Relaxed surfaces of ZrP (Fm-3m)

Miller indices refer to the conventional cell with roughly a = 5.3 Å. A slab's termination, or an adsorbate's site, needn't be the most stable one. Unless it was free, the lattice is the bulk crystal's, which may come from another functional.

A (100) slab (3 P and 3 Zr atoms), relaxed in r2SCAN:
6
Lattice="3.7417 0 0 0 3.7417 0 0 0 20.2915" pbc="T T F"
P 1.871 1.871 7.358
Zr 0 0 7.69
P 0 0 10.146
Zr 1.871 1.871 10.146
Zr 0 0 12.602
P 1.871 1.871 12.934

A (100) slab with H added as an adsorbate (1 H, 6 P and 6 Zr atoms), relaxed in r2SCAN with the first 8 atoms held:
13
Lattice="3.7417 3.7417 0 -3.7417 3.7417 0 0 0 20.2915" pbc="T T F"
P -1.871 1.871 6.108
P 1.871 1.871 6.108
Zr 0 0 6.44
Zr 0 3.742 6.44
P 0 0 8.896
Zr -1.871 1.871 8.896
Zr 1.871 1.871 8.896
P 0 3.742 8.896
Zr 0 3.742 11.384
Zr 0 0.001 11.526
P -1.871 1.871 11.63
P 1.871 1.871 11.63
H 0 7.48 13.401

A (100) slab with H added as an adsorbate (1 H, 6 P and 6 Zr atoms), relaxed in r2SCAN with the first 8 atoms held:
13
Lattice="3.7417 3.7417 0 -3.7417 3.7417 0 0 0 20.2915" pbc="T T F"
P -1.871 1.871 6.108
P 1.871 1.871 6.108
Zr 0 0 6.44
Zr 0 3.742 6.44
P 0 0 8.896
Zr -1.871 1.871 8.896
Zr 1.871 1.871 8.896
P 0 3.742 8.896
Zr -3.735 3.745 11.363
Zr 0.005 3.742 11.363
P -1.867 1.872 11.702
P -1.864 5.615 12.084
H -1.848 5.62 13.529

A (100) slab with CO added as an adsorbate (1 C, 1 O, 6 P and 6 Zr atoms), relaxed in r2SCAN with the first 8 atoms held:
14
Lattice="3.7417 3.7417 0 -3.7417 3.7417 0 0 0 20.2915" pbc="T T F"
P -1.871 1.871 6.108
P 1.871 1.871 6.108
Zr 0 0 6.44
Zr 0 3.742 6.44
P 0 0 8.896
Zr -1.871 1.871 8.896
Zr 1.871 1.871 8.896
P 0 3.742 8.896
Zr -3.741 3.741 11.342
Zr 0.001 3.741 11.44
P -1.87 1.871 11.663
P -1.87 5.612 11.663
C 0.003 3.736 13.759
O 0.004 3.732 14.894
